Relaxed structures from a DFT study of an adlayer of OH on Ni/Si-terminated NiSi(010) (axes b < a < c)

They can include metastable forms and reference structures, such as a clean host or a free molecule. Learned potentials proposed many of the starting structures, and made any amorphous part.

A slab (HNi40OSi40), relaxed in rev-vdW-DF2 with the first 32 atoms held:
82
Lattice="11.2008 0 0 -5.6004 10.3126 0 0 0 22.5" pbc="T T F"
Ni 1.742 0.04 6
Ni 7.342 0.04 6
Si -0.473 0.931 6
Si 5.128 0.931 6
Ni 1.058 2.618 6
Ni 6.659 2.618 6
Si 3.273 3.509 6
Si 8.873 3.509 6
Ni 1.742 5.196 6
Ni 7.343 5.196 6
Si -0.473 6.087 6
Si 5.128 6.087 6
Ni 1.058 7.774 6
Ni 6.659 7.774 6
Si -2.328 8.666 6
Si 3.273 8.666 6
Si 2.328 1.647 7.682
Si 7.928 1.647 7.682
Ni -1.058 2.538 7.682
Ni 4.542 2.538 7.682
Si 0.473 4.225 7.682
Si 6.073 4.225 7.682
Ni -1.742 5.117 7.682
Ni 3.858 5.117 7.682
Si -3.273 6.803 7.682
Si 2.328 6.803 7.682
Ni -1.058 7.695 7.682
Ni 4.542 7.695 7.682
Si 0.473 9.382 7.682
Si 6.073 9.382 7.682
Ni -1.742 10.273 7.682
Ni 3.858 10.273 7.682
Ni 7.358 0.043 9.341
Si -0.462 0.933 9.339
Si 5.145 0.943 9.344
Ni 1.057 2.627 9.347
Si 8.849 3.513 9.342
Si -0.44 6.098 9.329
Si -2.334 8.684 9.337
Ni 1.742 0.05 9.35
Ni 6.648 2.637 9.36
Si 3.273 3.52 9.359
Ni 1.755 5.205 9.364
Ni 7.324 5.208 9.395
Si 5.114 6.105 9.371
Ni 1.076 7.789 9.357
Ni 6.648 7.785 9.365
Si 3.287 8.65 9.377
Si 2.323 1.629 11.034
Si 7.929 1.633 11.029
Ni -1.084 2.525 10.997
Ni 4.516 2.542 11.044
Si 0.436 4.207 11.013
Ni -1.716 5.126 10.975
Si -3.206 6.841 11
Ni -1.042 7.719 10.98
Si 0.485 9.397 11.03
Si 6.047 9.372 11.032
Ni -1.712 10.29 11.007
Ni 3.864 10.275 11.007
Si 6.034 4.221 11.068
Ni 3.878 5.131 11.069
Si 2.329 6.802 11.069
Ni 4.518 7.678 11.133
Ni 7.398 5.259 12.478
Ni 6.74 7.831 12.543
Ni 1.742 0.048 12.559
Ni 7.327 0.092 12.6
Ni 1.009 2.625 12.559
Ni 6.676 2.652 12.573
Si 3.108 3.479 12.617
Si 8.806 3.497 12.632
Ni 1.68 5.214 12.551
Si -0.426 6.082 12.639
Ni 1.036 7.827 12.59
Si -0.412 0.876 12.666
Si 5.196 0.921 12.671
Si -2.329 8.665 12.677
Si 3.173 8.689 12.693
Si 5.266 6.097 12.76
O 4.699 5.865 14.305
H 3.732 5.819 14.423

A slab (HNi40OSi40), relaxed in rev-vdW-DF2 with the first 32 atoms held:
82
Lattice="11.2008 0 0 -5.6004 10.3126 0 0 0 22.5" pbc="T T F"
Ni 1.742 0.04 6
Ni 7.342 0.04 6
Si -0.473 0.931 6
Si 5.128 0.931 6
Ni 1.058 2.618 6
Ni 6.659 2.618 6
Si 3.273 3.509 6
Si 8.873 3.509 6
Ni 1.742 5.196 6
Ni 7.343 5.196 6
Si -0.473 6.087 6
Si 5.128 6.087 6
Ni 1.058 7.774 6
Ni 6.659 7.774 6
Si -2.328 8.666 6
Si 3.273 8.666 6
Si 2.328 1.647 7.682
Si 7.928 1.647 7.682
Ni -1.058 2.538 7.682
Ni 4.542 2.538 7.682
Si 0.473 4.225 7.682
Si 6.073 4.225 7.682
Ni -1.742 5.117 7.682
Ni 3.858 5.117 7.682
Si -3.273 6.803 7.682
Si 2.328 6.803 7.682
Ni -1.058 7.695 7.682
Ni 4.542 7.695 7.682
Si 0.473 9.382 7.682
Si 6.073 9.382 7.682
Ni -1.742 10.273 7.682
Ni 3.858 10.273 7.682
Si -0.438 0.941 9.329
Si 8.863 3.53 9.335
Ni 1.758 5.2 9.342
Si -0.457 6.098 9.344
Si 5.138 6.09 9.341
Si 3.25 8.668 9.342
Ni 1.756 0.049 9.363
Ni 7.327 0.05 9.39
Si 5.114 0.948 9.368
Ni 1.075 2.633 9.358
Ni 6.646 2.629 9.367
Si 3.287 3.495 9.377
Ni 7.341 5.207 9.35
Ni 1.049 7.792 9.359
Ni 6.659 7.785 9.352
Si -2.329 8.676 9.358
Si 7.992 1.679 10.998
Ni -1.047 2.563 10.974
Si 0.48 4.246 11.026
Si 6.046 4.218 11.034
Ni -1.713 5.131 11.013
Ni 3.865 5.12 11.012
Si -3.278 6.78 11.037
Si 2.331 6.792 11.031
Ni -1.083 7.697 11.035
Ni 4.521 7.686 11.002
Si 6.043 9.372 11.024
Ni 3.887 10.281 10.973
Si 2.325 1.642 11.069
Ni 4.514 2.523 11.133
Si 0.437 9.375 11.063
Ni -1.723 10.287 11.068
Ni 7.397 0.099 12.484
Ni 6.728 2.662 12.539
Ni 1.678 0.068 12.569
Si -0.439 0.935 12.644
Ni 1.028 2.677 12.579
Ni 1.726 5.249 12.597
Ni 7.341 5.2 12.566
Ni 1.077 7.811 12.574
Ni 6.617 7.784 12.563
Si -2.485 8.641 12.608
Si 3.207 8.654 12.638
Si 5.253 0.926 12.741
Si 3.165 3.528 12.692
Si 8.86 3.495 12.675
Si 5.19 6.037 12.67
Si -0.403 6.082 12.673
O 4.536 0.647 14.231
H 5.136 0.743 14.992

A slab (H4Ni40O4Si40), relaxed in rev-vdW-DF2 with the first 32 atoms held:
88
Lattice="11.2008 0 0 -5.6004 10.3126 0 0 0 22.5" pbc="T T F"
Ni 1.742 0.04 6
Ni 7.342 0.04 6
Si -0.473 0.931 6
Si 5.128 0.931 6
Ni 1.058 2.618 6
Ni 6.659 2.618 6
Si 3.273 3.509 6
Si 8.873 3.509 6
Ni 1.742 5.196 6
Ni 7.343 5.196 6
Si -0.473 6.087 6
Si 5.128 6.087 6
Ni 1.058 7.774 6
Ni 6.659 7.774 6
Si -2.328 8.666 6
Si 3.273 8.666 6
Si 2.328 1.647 7.682
Si 7.928 1.647 7.682
Ni -1.058 2.538 7.682
Ni 4.542 2.538 7.682
Si 0.473 4.225 7.682
Si 6.073 4.225 7.682
Ni -1.742 5.117 7.682
Ni 3.858 5.117 7.682
Si -3.273 6.803 7.682
Si 2.328 6.803 7.682
Ni -1.058 7.695 7.682
Ni 4.542 7.695 7.682
Si 0.473 9.382 7.682
Si 6.073 9.382 7.682
Ni -1.742 10.273 7.682
Ni 3.858 10.273 7.682
Si -0.414 0.929 9.295
Si 8.796 3.52 9.277
Ni 1.782 5.196 9.335
Si -0.426 6.128 9.3
Ni 7.319 0.036 9.383
Ni 1.768 0.052 9.368
Si 5.104 0.932 9.382
Ni 1.104 2.633 9.372
Ni 6.614 2.629 9.352
Si 3.317 3.507 9.383
Ni 7.305 5.22 9.376
Si 5.103 6.083 9.379
Ni 1.068 7.801 9.368
Ni 6.648 7.781 9.376
Si 3.264 8.636 9.355
Si -2.316 8.689 9.358
Ni -1.073 2.549 10.844
Si 0.406 4.262 10.933
Ni -1.733 5.13 10.857
Ni 3.853 10.275 10.902
Si 7.988 1.69 10.953
Si -3.207 6.836 10.996
Si 2.368 6.757 11.023
Ni -1.078 7.708 11.04
Si 5.981 9.382 10.975
Si 2.384 1.649 11.069
Ni 4.532 2.525 11.136
Si 6.034 4.217 11.071
Ni 3.89 5.079 11.126
Ni 4.518 7.646 11.093
Si 0.439 9.389 11.081
Ni -1.706 10.275 11.122
Ni 0.943 2.665 12.425
Ni 7.434 5.235 12.448
Ni 6.673 7.833 12.448
Ni 1.625 0.083 12.477
Ni 7.433 0.123 12.467
Ni 6.825 2.695 12.528
Ni 1.645 5.205 12.485
Ni 1.051 7.751 12.499
Si 10.687 0.94 12.59
Si 8.973 3.533 12.62
Si -0.467 6.009 12.62
Si 3.158 8.649 12.611
Si 5.32 0.99 12.733
Si 3.095 3.504 12.747
Si -2.445 8.703 12.714
Si 5.273 6.087 12.773
O 4.721 0.924 14.296
O 3.667 3.409 14.312
O 4.698 5.96 14.311
O -1.83 8.695 14.291
H -1.238 7.955 14.523
H 4.372 0.037 14.571
H 4.018 2.522 14.585
H 4.39 5.064 14.593

A slab (H4Ni40O4Si40), relaxed in rev-vdW-DF2 with the first 32 atoms held:
88
Lattice="11.2008 0 0 -5.6004 10.3126 0 0 0 22.5" pbc="T T F"
Ni 1.742 0.04 6
Ni 7.342 0.04 6
Si -0.473 0.931 6
Si 5.128 0.931 6
Ni 1.058 2.618 6
Ni 6.659 2.618 6
Si 3.273 3.509 6
Si 8.873 3.509 6
Ni 1.742 5.196 6
Ni 7.343 5.196 6
Si -0.473 6.087 6
Si 5.128 6.087 6
Ni 1.058 7.774 6
Ni 6.659 7.774 6
Si -2.328 8.666 6
Si 3.273 8.666 6
Si 2.328 1.647 7.682
Si 7.928 1.647 7.682
Ni -1.058 2.538 7.682
Ni 4.542 2.538 7.682
Si 0.473 4.225 7.682
Si 6.073 4.225 7.682
Ni -1.742 5.117 7.682
Ni 3.858 5.117 7.682
Si -3.273 6.803 7.682
Si 2.328 6.803 7.682
Ni -1.058 7.695 7.682
Ni 4.542 7.695 7.682
Si 0.473 9.382 7.682
Si 6.073 9.382 7.682
Ni -1.742 10.273 7.682
Ni 3.858 10.273 7.682
Ni 7.388 0.042 9.346
Si 5.178 0.976 9.3
Si -0.408 6.084 9.289
Ni 6.61 7.781 9.344
Si -2.41 8.673 9.272
Ni 1.7 0.062 9.38
Si 10.698 0.923 9.381
Ni 1.046 2.624 9.378
Ni 6.669 2.646 9.368
Si 3.284 3.534 9.358
Si 8.862 3.478 9.351
Ni 1.768 5.208 9.362
Ni 7.315 5.192 9.384
Si 5.098 6.085 9.384
Ni 1.106 7.789 9.373
Si 3.32 8.665 9.388
Ni -1.074 7.703 10.835
Ni -1.734 10.286 10.842
Ni -1.748 5.12 10.886
Si -3.21 6.851 10.945
Si 0.406 9.413 10.93
Si 7.968 1.611 11.031
Si 2.397 1.685 10.991
Ni 4.519 2.557 11.041
Si 0.38 4.229 10.972
Ni -1.084 2.492 11.085
Si 6.037 4.235 11.081
Ni 3.892 5.113 11.129
Si 2.379 6.796 11.075
Ni 4.529 7.673 11.137
Si 6.037 9.356 11.066
Ni 3.888 10.236 11.156
Ni 1.848 0.073 12.436
Ni 1.068 2.671 12.44
Ni 0.929 7.814 12.423
Ni 7.232 0.058 12.491
Ni 6.656 2.609 12.507
Ni 1.603 5.242 12.488
Ni 7.438 5.283 12.456
Ni 6.841 7.852 12.532
Si 5.124 0.869 12.593
Si 8.775 3.507 12.618
Si -0.542 6.092 12.6
Si -2.21 8.686 12.626
Si -0.311 0.908 12.735
Si 3.143 3.556 12.749
Si 5.333 6.149 12.74
Si 3.069 8.654 12.737
O 10.307 0.665 14.315
O 3.755 3.455 14.283
O 4.757 6.003 14.306
O 3.624 8.46 14.313
H 4.147 4.314 14.584
H 4.29 6.834 14.59
H 4.081 9.288 14.612
H -0.304 1.041 14.993

A slab (H4Ni40O4Si40), relaxed in rev-vdW-DF2 with the first 32 atoms held:
88
Lattice="11.2008 0 0 -5.6004 10.3126 0 0 0 22.5" pbc="T T F"
Ni 1.742 0.04 6
Ni 7.342 0.04 6
Si -0.473 0.931 6
Si 5.128 0.931 6
Ni 1.058 2.618 6
Ni 6.659 2.618 6
Si 3.273 3.509 6
Si 8.873 3.509 6
Ni 1.742 5.196 6
Ni 7.343 5.196 6
Si -0.473 6.087 6
Si 5.128 6.087 6
Ni 1.058 7.774 6
Ni 6.659 7.774 6
Si -2.328 8.666 6
Si 3.273 8.666 6
Si 2.328 1.647 7.682
Si 7.928 1.647 7.682
Ni -1.058 2.538 7.682
Ni 4.542 2.538 7.682
Si 0.473 4.225 7.682
Si 6.073 4.225 7.682
Ni -1.742 5.117 7.682
Ni 3.858 5.117 7.682
Si -3.273 6.803 7.682
Si 2.328 6.803 7.682
Ni -1.058 7.695 7.682
Ni 4.542 7.695 7.682
Si 0.473 9.382 7.682
Si 6.073 9.382 7.682
Ni -1.742 10.273 7.682
Ni 3.858 10.273 7.682
Si -0.409 0.927 9.29
Si 8.789 3.516 9.27
Ni 1.784 5.196 9.34
Si -0.423 6.133 9.299
Ni 7.319 0.037 9.38
Ni 1.77 0.053 9.366
Si 5.098 0.93 9.387
Ni 1.106 2.632 9.372
Ni 6.609 2.627 9.352
Si 3.319 3.507 9.386
Ni 7.3 5.218 9.376
Si 5.1 6.082 9.381
Ni 1.07 7.803 9.372
Ni 6.647 7.781 9.378
Si 3.265 8.633 9.355
Si -2.313 8.693 9.357
Ni -1.075 2.547 10.833
Ni -1.735 5.127 10.838
Si 7.989 1.693 10.948
Si 0.405 4.256 10.929
Ni 3.854 10.277 10.89
Si -3.205 6.832 10.986
Si 2.37 6.761 11.029
Ni -1.079 7.715 11.042
Si 5.979 9.386 10.971
Si 2.38 1.646 11.075
Ni 4.53 2.522 11.144
Si 6.033 4.214 11.075
Ni 3.888 5.077 11.135
Ni 4.52 7.645 11.095
Si 0.446 9.393 11.079
Ni -1.702 10.272 11.143
Ni 0.93 2.662 12.428
Ni 7.445 5.233 12.446
Ni 6.672 7.828 12.437
Ni 1.604 0.089 12.484
Ni 7.443 0.127 12.465
Ni 6.832 2.695 12.53
Ni 1.637 5.207 12.486
Ni 1.055 7.761 12.502
Si 10.662 0.942 12.599
Si 8.985 3.528 12.62
Si -0.473 6.018 12.592
Si 3.17 8.656 12.617
Si 5.329 0.991 12.742
Si 3.084 3.501 12.748
Si -2.465 8.707 12.707
Si 5.279 6.081 12.776
O 4.737 0.925 14.309
O 3.653 3.402 14.315
O 4.717 5.942 14.32
O -1.809 8.693 14.277
H 4.382 0.043 14.586
H 4.018 2.518 14.582
H 4.387 5.049 14.586
H -2.31 8.169 14.927

A slab (H4Ni40O4Si40), relaxed in rev-vdW-DF2 with the first 32 atoms held:
88
Lattice="11.2008 0 0 -5.6004 10.3126 0 0 0 22.5" pbc="T T F"
Ni 1.742 0.04 6
Ni 7.342 0.04 6
Si -0.473 0.931 6
Si 5.128 0.931 6
Ni 1.058 2.618 6
Ni 6.659 2.618 6
Si 3.273 3.509 6
Si 8.873 3.509 6
Ni 1.742 5.196 6
Ni 7.343 5.196 6
Si -0.473 6.087 6
Si 5.128 6.087 6
Ni 1.058 7.774 6
Ni 6.659 7.774 6
Si -2.328 8.666 6
Si 3.273 8.666 6
Si 2.328 1.647 7.682
Si 7.928 1.647 7.682
Ni -1.058 2.538 7.682
Ni 4.542 2.538 7.682
Si 0.473 4.225 7.682
Si 6.073 4.225 7.682
Ni -1.742 5.117 7.682
Ni 3.858 5.117 7.682
Si -3.273 6.803 7.682
Si 2.328 6.803 7.682
Ni -1.058 7.695 7.682
Ni 4.542 7.695 7.682
Si 0.473 9.382 7.682
Si 6.073 9.382 7.682
Ni -1.742 10.273 7.682
Ni 3.858 10.273 7.682
Ni 1.752 0.059 9.349
Si -0.443 0.951 9.329
Si 8.858 3.532 9.339
Si -0.45 6.066 9.329
Ni 1.064 7.782 9.328
Ni 6.631 7.772 9.34
Si -2.356 8.69 9.306
Ni 7.351 0.049 9.371
Si 5.135 0.953 9.356
Ni 1.084 2.634 9.402
Ni 6.651 2.643 9.385
Si 3.287 3.515 9.376
Ni 1.755 5.197 9.354
Ni 7.317 5.204 9.384
Si 5.084 6.091 9.38
Si 3.272 8.644 9.363
Ni -1.042 7.706 10.884
Si 8.013 1.671 10.993
Ni -1.073 2.549 10.999
Si 0.419 4.266 11.013
Si 5.961 4.258 11.038
Ni -1.717 5.111 11.042
Si -3.198 6.825 10.955
Si 2.312 6.798 11.04
Si 6.03 9.344 10.981
Si 0.447 9.388 11.002
Ni -1.696 10.255 11.031
Ni 3.883 10.265 10.966
Si 2.398 1.619 11.059
Ni 4.505 2.529 11.09
Ni 3.831 5.117 11.122
Ni 4.499 7.663 11.109
Ni 1.029 2.649 12.429
Ni 6.703 2.685 12.427
Ni 7.338 5.266 12.429
Ni 7.367 0.102 12.453
Ni 6.715 7.789 12.466
Ni 1.036 7.851 12.545
Ni -3.837 10.286 12.484
Si -0.326 0.876 12.556
Ni 1.601 5.289 12.565
Si 5.252 0.949 12.686
Si 8.802 3.534 12.716
Si 3.098 3.552 12.728
Si -0.524 6.21 12.68
Si -2.341 8.544 12.652
Si 3.175 8.693 12.654
Si 5.209 6.122 12.781
O 4.644 0.919 14.264
O 9.372 3.344 14.266
O 3.708 3.474 14.284
O 4.63 6.029 14.321
H -0.871 3.454 14.41
H 4.011 0.204 14.47
H 4.057 2.587 14.554
H 4.362 5.123 14.615

A slab (H6Ni40O6Si40), relaxed in rev-vdW-DF2 with the first 32 atoms held:
92
Lattice="11.2008 0 0 -5.6004 10.3126 0 0 0 22.5" pbc="T T F"
Ni 1.742 0.04 6
Ni 7.342 0.04 6
Si -0.473 0.931 6
Si 5.128 0.931 6
Ni 1.058 2.618 6
Ni 6.659 2.618 6
Si 3.273 3.509 6
Si 8.873 3.509 6
Ni 1.742 5.196 6
Ni 7.343 5.196 6
Si -0.473 6.087 6
Si 5.128 6.087 6
Ni 1.058 7.774 6
Ni 6.659 7.774 6
Si -2.328 8.666 6
Si 3.273 8.666 6
Si 2.328 1.647 7.682
Si 7.928 1.647 7.682
Ni -1.058 2.538 7.682
Ni 4.542 2.538 7.682
Si 0.473 4.225 7.682
Si 6.073 4.225 7.682
Ni -1.742 5.117 7.682
Ni 3.858 5.117 7.682
Si -3.273 6.803 7.682
Si 2.328 6.803 7.682
Ni -1.058 7.695 7.682
Ni 4.542 7.695 7.682
Si 0.473 9.382 7.682
Si 6.073 9.382 7.682
Ni -1.742 10.273 7.682
Ni 3.858 10.273 7.682
Ni 1.782 0.042 9.343
Si -0.405 0.97 9.282
Si 8.852 3.543 9.33
Si 3.237 8.624 9.322
Ni 7.317 0.041 9.359
Si 5.113 0.934 9.366
Ni 6.634 2.637 9.36
Ni 1.086 2.652 9.385
Si 3.288 3.514 9.368
Ni 1.74 5.198 9.375
Ni 7.332 5.216 9.382
Si -0.479 6.097 9.362
Si 5.12 6.082 9.358
Ni 1.041 7.78 9.355
Ni 6.67 7.773 9.368
Si -2.297 8.665 9.368
Ni 3.851 10.281 10.8
Si 7.997 1.685 10.945
Si 5.976 9.388 10.915
Si 2.407 1.628 11.024
Ni -1.094 2.544 10.975
Si 0.396 4.246 11.023
Si 5.971 4.232 11.012
Si -3.184 6.828 11.019
Si 2.39 6.809 10.995
Ni 4.52 7.658 11.03
Si 0.433 9.382 11.035
Ni 4.518 2.505 11.086
Ni -1.71 5.121 11.064
Ni 3.864 5.089 11.075
Ni -1.056 7.694 11.102
Ni -1.703 10.248 11.099
Ni 1.643 0.048 12.414
Ni 7.42 0.108 12.412
Ni 0.999 2.591 12.396
Ni 6.718 2.672 12.422
Ni 7.307 5.248 12.409
Ni 1.717 5.251 12.444
Ni 6.638 7.838 12.403
Ni 1.184 7.866 12.5
Si 10.717 0.842 12.56
Si 3.321 8.765 12.631
Si 5.286 0.951 12.715
Si 3.107 3.486 12.703
Si 8.8 3.539 12.674
Si 5.199 6.11 12.737
Si -0.345 6.161 12.709
Si -2.458 8.698 12.724
O 4.7 0.895 14.28
O 3.684 3.424 14.272
O -1.784 3.553 14.251
O 4.595 6.028 14.271
O -0.954 6.141 14.272
O -1.879 8.672 14.295
H -1.213 2.806 14.509
H 4.377 0.006 14.579
H 4.016 2.538 14.566
H 4.34 5.123 14.574
H -1.25 5.247 14.577
H -1.57 7.782 14.604

A slab (H6Ni40O6Si40), relaxed in rev-vdW-DF2 with the first 32 atoms held:
92
Lattice="11.2008 0 0 -5.6004 10.3126 0 0 0 22.5" pbc="T T F"
Ni 1.742 0.04 6
Ni 7.342 0.04 6
Si -0.473 0.931 6
Si 5.128 0.931 6
Ni 1.058 2.618 6
Ni 6.659 2.618 6
Si 3.273 3.509 6
Si 8.873 3.509 6
Ni 1.742 5.196 6
Ni 7.343 5.196 6
Si -0.473 6.087 6
Si 5.128 6.087 6
Ni 1.058 7.774 6
Ni 6.659 7.774 6
Si -2.328 8.666 6
Si 3.273 8.666 6
Si 2.328 1.647 7.682
Si 7.928 1.647 7.682
Ni -1.058 2.538 7.682
Ni 4.542 2.538 7.682
Si 0.473 4.225 7.682
Si 6.073 4.225 7.682
Ni -1.742 5.117 7.682
Ni 3.858 5.117 7.682
Si -3.273 6.803 7.682
Si 2.328 6.803 7.682
Ni -1.058 7.695 7.682
Ni 4.542 7.695 7.682
Si 0.473 9.382 7.682
Si 6.073 9.382 7.682
Ni -1.742 10.273 7.682
Ni 3.858 10.273 7.682
Ni 6.637 2.623 9.348
Si 8.83 3.465 9.313
Ni 1.782 5.2 9.345
Si -0.402 6.131 9.279
Si -2.346 8.7 9.334
Ni 7.337 0.042 9.384
Ni 1.731 0.059 9.384
Si -0.479 0.924 9.357
Si 5.117 0.94 9.366
Ni 1.072 2.615 9.37
Si 3.306 3.509 9.37
Ni 7.312 5.199 9.356
Si 5.112 6.088 9.366
Ni 1.089 7.807 9.382
Ni 6.633 7.792 9.355
Si 3.287 8.671 9.368
Ni -1.756 5.121 10.779
Si 0.373 4.231 10.907
Si -3.206 6.844 10.94
Si 2.422 1.671 11.024
Si 7.991 1.666 10.991
Ni -1.083 2.505 11.022
Si 6.043 4.219 11.043
Si 2.403 6.786 11.033
Ni -1.098 7.694 10.98
Si 0.386 9.393 11.022
Si 5.973 9.378 11.008
Ni 4.551 2.538 11.106
Ni 3.9 5.093 11.101
Ni 4.517 7.659 11.083
Ni 3.864 10.249 11.078
Ni -1.713 10.275 11.074
Ni 1.699 0.09 12.409
Ni 7.316 0.097 12.422
Ni 1.036 2.687 12.401
Ni 1.628 5.208 12.419
Ni 7.423 5.271 12.413
Ni 0.993 7.745 12.409
Ni 6.73 7.831 12.425
Ni 6.819 2.72 12.524
Si -0.508 5.989 12.552
Si -0.389 0.952 12.71
Si 5.275 1.016 12.72
Si 3.135 3.55 12.721
Si 8.964 3.647 12.657
Si 5.297 6.113 12.714
Si 3.096 8.646 12.696
Si -2.391 8.703 12.709
O -1.753 8.612 14.233
O 10.238 0.768 14.292
O 4.692 0.909 14.287
O 3.698 3.427 14.297
O 4.72 5.957 14.282
O 3.67 8.476 14.271
H 9.464 1.322 14.515
H 4.293 1.767 14.592
H 4.1 4.284 14.6
H 4.291 6.801 14.584
H 4.131 9.297 14.574
H -1.454 9.491 14.574

A slab (H6Ni40O6Si40), relaxed in rev-vdW-DF2 with the first 32 atoms held:
92
Lattice="11.2008 0 0 -5.6004 10.3126 0 0 0 22.5" pbc="T T F"
Ni 1.742 0.04 6
Ni 7.342 0.04 6
Si -0.473 0.931 6
Si 5.128 0.931 6
Ni 1.058 2.618 6
Ni 6.659 2.618 6
Si 3.273 3.509 6
Si 8.873 3.509 6
Ni 1.742 5.196 6
Ni 7.343 5.196 6
Si -0.473 6.087 6
Si 5.128 6.087 6
Ni 1.058 7.774 6
Ni 6.659 7.774 6
Si -2.328 8.666 6
Si 3.273 8.666 6
Si 2.328 1.647 7.682
Si 7.928 1.647 7.682
Ni -1.058 2.538 7.682
Ni 4.542 2.538 7.682
Si 0.473 4.225 7.682
Si 6.073 4.225 7.682
Ni -1.742 5.117 7.682
Ni 3.858 5.117 7.682
Si -3.273 6.803 7.682
Si 2.328 6.803 7.682
Ni -1.058 7.695 7.682
Ni 4.542 7.695 7.682
Si 0.473 9.382 7.682
Si 6.073 9.382 7.682
Ni -1.742 10.273 7.682
Ni 3.858 10.273 7.682
Ni 1.783 0.043 9.348
Si -0.402 0.973 9.28
Si 8.855 3.547 9.33
Si 3.232 8.62 9.318
Ni 7.314 0.04 9.358
Si 5.11 0.934 9.367
Ni 6.633 2.637 9.361
Ni 1.088 2.653 9.382
Si 3.289 3.514 9.369
Ni 1.74 5.198 9.374
Ni 7.333 5.217 9.38
Si -0.484 6.095 9.367
Si 5.12 6.082 9.358
Ni 1.037 7.778 9.355
Ni 6.671 7.772 9.368
Si -2.295 8.666 9.371
Ni 3.849 10.278 10.787
Si 7.998 1.683 10.936
Si 5.975 9.384 10.912
Si 2.404 1.634 11.03
Ni -1.092 2.546 10.973
Si 0.402 4.245 11.023
Si 5.972 4.233 11.009
Si -3.183 6.826 11.02
Si 2.389 6.81 10.993
Ni 4.518 7.658 11.029
Si 0.431 9.382 11.037
Ni 4.519 2.506 11.088
Ni -1.706 5.117 11.084
Ni 3.865 5.091 11.077
Ni -1.056 7.692 11.109
Ni -1.705 10.25 11.105
Ni 1.638 0.049 12.414
Ni 7.424 0.111 12.412
Ni 1 2.598 12.408
Ni 6.719 2.667 12.414
Ni 1.72 5.253 12.444
Ni 7.295 5.254 12.41
Ni 6.635 7.838 12.403
Si 10.711 0.847 12.54
Ni 1.186 7.867 12.501
Si 3.323 8.768 12.631
Si 5.287 0.95 12.718
Si 3.112 3.491 12.704
Si 8.785 3.543 12.668
Si 5.192 6.114 12.741
Si -0.34 6.161 12.719
Si -2.462 8.698 12.726
O -1.759 3.559 14.236
O 4.705 0.892 14.286
O 3.689 3.425 14.273
O 4.593 6.029 14.279
O -0.942 6.148 14.286
O -1.886 8.674 14.299
H 4.369 0.004 14.577
H 4.014 2.535 14.564
H 4.331 5.124 14.575
H -1.246 5.26 14.598
H -1.566 7.787 14.604
H 9.068 2.91 14.857

A slab (H6Ni40O6Si40), relaxed in rev-vdW-DF2 with the first 32 atoms held:
92
Lattice="11.2008 0 0 -5.6004 10.3126 0 0 0 22.5" pbc="T T F"
Ni 1.742 0.04 6
Ni 7.342 0.04 6
Si -0.473 0.931 6
Si 5.128 0.931 6
Ni 1.058 2.618 6
Ni 6.659 2.618 6
Si 3.273 3.509 6
Si 8.873 3.509 6
Ni 1.742 5.196 6
Ni 7.343 5.196 6
Si -0.473 6.087 6
Si 5.128 6.087 6
Ni 1.058 7.774 6
Ni 6.659 7.774 6
Si -2.328 8.666 6
Si 3.273 8.666 6
Si 2.328 1.647 7.682
Si 7.928 1.647 7.682
Ni -1.058 2.538 7.682
Ni 4.542 2.538 7.682
Si 0.473 4.225 7.682
Si 6.073 4.225 7.682
Ni -1.742 5.117 7.682
Ni 3.858 5.117 7.682
Si -3.273 6.803 7.682
Si 2.328 6.803 7.682
Ni -1.058 7.695 7.682
Ni 4.542 7.695 7.682
Si 0.473 9.382 7.682
Si 6.073 9.382 7.682
Ni -1.742 10.273 7.682
Ni 3.858 10.273 7.682
Si -0.455 0.956 9.324
Si 5.155 6.102 9.32
Ni 1.037 7.783 9.343
Si 3.256 8.672 9.338
Ni 1.756 0.038 9.357
Ni 7.33 0.052 9.38
Si 5.121 0.929 9.361
Ni 1.06 2.633 9.363
Ni 6.653 2.626 9.367
Si 3.276 3.506 9.356
Si 8.876 3.517 9.356
Ni 1.731 5.198 9.381
Ni 7.354 5.207 9.369
Si -0.489 6.096 9.36
Ni 6.673 7.792 9.372
Si -2.302 8.669 9.367
Si 2.413 1.62 10.971
Si 7.987 1.684 11.005
Si 0.372 4.23 11.002
Si 5.988 4.239 10.98
Ni 3.88 5.136 10.974
Si -3.186 6.82 11.004
Si 2.385 6.831 10.963
Ni 4.526 7.672 11.011
Si 0.402 9.378 11.018
Si 5.979 9.401 10.969
Ni 3.871 10.297 10.97
Ni -1.089 2.523 11.063
Ni 4.546 2.504 11.057
Ni -1.725 5.107 11.074
Ni -1.067 7.672 11.094
Ni -1.707 10.241 11.085
Ni 1.693 0.07 12.412
Ni 7.343 0.089 12.415
Ni 1.087 2.637 12.399
Ni 6.675 2.694 12.444
Ni 1.747 5.229 12.378
Ni 7.287 5.258 12.41
Ni 6.656 7.831 12.401
Si 3.157 3.515 12.54
Ni 1.118 7.82 12.465
Si 3.192 8.693 12.571
Si -0.399 0.937 12.674
Si 5.231 0.965 12.749
Si 8.766 3.561 12.706
Si -0.344 6.105 12.712
Si 5.191 6.112 12.697
Si -2.443 8.681 12.723
O 4.624 0.904 14.283
O 10.202 0.946 14.257
O -1.837 3.541 14.272
O 4.622 5.952 14.252
O -0.929 6.072 14.281
O -1.87 8.624 14.291
H 3.657 5.989 14.384
H 9.55 0.257 14.486
H 4.367 0.006 14.603
H 9.685 2.654 14.574
H -1.235 5.181 14.592
H -1.566 7.73 14.591
